Relaxed crystal structures

Co5Ni3 (Pm-3m), relaxed in r2SCAN:
{"group": "Pm-3m", "cell": {"a": 6.989}, "sites": [["Ni", "12i", 0, 0.2479, 0.2479], ["Co", "12j", 0.5, 0.2491, 0.2491], ["Co", "1a", 0, 0, 0], ["Co", "1b", 0.5, 0.5, 0.5], ["Co", "3c", 0, 0.5, 0.5], ["Co", "3d", 0.5, 0, 0]]}

Fe3Ni24Ge5 (Pm-3m), relaxed in r2SCAN:
{"group": "Pm-3m", "cell": {"a": 7.058}, "sites": [["Ni", "12i", 0, 0.2514, 0.2514], ["Ni", "12j", 0.5, 0.2504, 0.2504], ["Ge", "1a", 0, 0, 0], ["Ge", "1b", 0.5, 0.5, 0.5], ["Fe", "3c", 0, 0.5, 0.5], ["Ge", "3d", 0.5, 0, 0]]}

Fe3Ni24Si5 (Pm-3m), relaxed in r2SCAN:
{"group": "Pm-3m", "cell": {"a": 6.97}, "sites": [["Ni", "12i", 0, 0.2487, 0.2487], ["Ni", "12j", 0.5, 0.2499, 0.2499], ["Si", "1a", 0, 0, 0], ["Si", "1b", 0.5, 0.5, 0.5], ["Fe", "3c", 0, 0.5, 0.5], ["Si", "3d", 0.5, 0, 0]]}

Co3Ni24Ge5 (Pm-3m), relaxed in r2SCAN:
{"group": "Pm-3m", "cell": {"a": 7.039}, "sites": [["Ni", "12i", 0, 0.2507, 0.2507], ["Ni", "12j", 0.5, 0.2493, 0.2493], ["Ge", "1a", 0, 0, 0], ["Ge", "1b", 0.5, 0.5, 0.5], ["Co", "3c", 0, 0.5, 0.5], ["Ge", "3d", 0.5, 0, 0]]}

Mn3Ni24Ge5 (Pm-3m), relaxed in r2SCAN:
{"group": "Pm-3m", "cell": {"a": 7.084}, "sites": [["Ni", "12i", 0, 0.2496, 0.2496], ["Ni", "12j", 0.5, 0.2498, 0.2498], ["Ge", "1a", 0, 0, 0], ["Ge", "1b", 0.5, 0.5, 0.5], ["Mn", "3c", 0, 0.5, 0.5], ["Ge", "3d", 0.5, 0, 0]]}

Mn3Ni24Si5 (Pm-3m), relaxed in r2SCAN:
{"group": "Pm-3m", "cell": {"a": 6.995}, "sites": [["Ni", "12i", 0, 0.2472, 0.2472], ["Ni", "12j", 0.5, 0.2493, 0.2493], ["Si", "1a", 0, 0, 0], ["Si", "1b", 0.5, 0.5, 0.5], ["Mn", "3c", 0, 0.5, 0.5], ["Si", "3d", 0.5, 0, 0]]}

Mn3Ni24Sn5 (Pm-3m), relaxed in r2SCAN:
{"group": "Pm-3m", "cell": {"a": 7.289}, "sites": [["Ni", "12i", 0, 0.2547, 0.2547], ["Ni", "12j", 0.5, 0.2506, 0.2506], ["Sn", "1a", 0, 0, 0], ["Sn", "1b", 0.5, 0.5, 0.5], ["Mn", "3c", 0, 0.5, 0.5], ["Sn", "3d", 0.5, 0, 0]]}

Fe3Ni24Ge4Sb (Pm-3m), relaxed in r2SCAN:
{"group": "Pm-3m", "cell": {"a": 7.101}, "sites": [["Ni", "12i", 0, 0.2502, 0.2502], ["Ni", "12j", 0.5, 0.2446, 0.2446], ["Ge", "1a", 0, 0, 0], ["Sb", "1b", 0.5, 0.5, 0.5], ["Fe", "3c", 0, 0.5, 0.5], ["Ge", "3d", 0.5, 0, 0]]}

Fe3Ni24AlSi4 (Pm-3m), relaxed in r2SCAN:
{"group": "Pm-3m", "cell": {"a": 6.985}, "sites": [["Ni", "12i", 0, 0.2511, 0.2511], ["Ni", "12j", 0.5, 0.2505, 0.2505], ["Al", "1a", 0, 0, 0], ["Si", "1b", 0.5, 0.5, 0.5], ["Fe", "3c", 0, 0.5, 0.5], ["Si", "3d", 0.5, 0, 0]]}

Mn3Ni24AlGe4 (Pm-3m), relaxed in r2SCAN:
{"group": "Pm-3m", "cell": {"a": 7.081}, "sites": [["Ni", "12i", 0, 0.2493, 0.2493], ["Ni", "12j", 0.5, 0.2499, 0.2499], ["Al", "1a", 0, 0, 0], ["Ge", "1b", 0.5, 0.5, 0.5], ["Mn", "3c", 0, 0.5, 0.5], ["Ge", "3d", 0.5, 0, 0]]}

Mn3Ni24Ge4Sb (Pm-3m), relaxed in r2SCAN:
{"group": "Pm-3m", "cell": {"a": 7.125}, "sites": [["Ni", "12i", 0, 0.2483, 0.2483], ["Ni", "12j", 0.5, 0.2441, 0.2441], ["Ge", "1a", 0, 0, 0], ["Sb", "1b", 0.5, 0.5, 0.5], ["Mn", "3c", 0, 0.5, 0.5], ["Ge", "3d", 0.5, 0, 0]]}

Mn3Ni24Ge5 (P4/mmm), relaxed in r2SCAN:
{"group": "P4/mmm", "cell": {"a": 3.541, "c": 28.262}, "sites": [["Mn", "1a", 0, 0, 0], ["Mn", "2g", 0, 0, 0.1252], ["Ge", "2g", 0, 0, 0.2502], ["Ge", "2g", 0, 0, 0.3753], ["Ge", "1b", 0, 0, 0.5], ["Ni", "1c", 0.5, 0.5, 0], ["Ni", "2h", 0.5, 0.5, 0.1262], ["Ni", "2h", 0.5, 0.5, 0.2511], ["Ni", "2h", 0.5, 0.5, 0.3753], ["Ni", "1d", 0.5, 0.5, 0.5], ["Ni", "4i", 0, 0.5, 0.0628], ["Ni", "4i", 0, 0.5, 0.1885], ["Ni", "4i", 0, 0.5, 0.3128], ["Ni", "4i", 0, 0.5, 0.4377]]}

Mn3Ni24Ge5 (R-3m), relaxed in r2SCAN:
{"group": "R-3m", "cell": {"a": 5.006, "c": 49.08}, "sites": [["Mn", "3a", 0, 0, 0], ["Mn", "6c", 0, 0, 0.3745], ["Ge", "6c", 0, 0, 0.1252], ["Ge", "6c", 0, 0, 0.2506], ["Ge", "3b", 0, 0, 0.5], ["Ni", "9e", 0.5, 0, 0], ["Ni", "9d", 0.5, 0, 0.5], ["Ni", "18h", 0.5006, 0.4994, 0.1251], ["Ni", "18h", 0.4992, 0.5008, 0.2497], ["Ni", "18h", 0.5008, 0.4992, 0.3752]]}
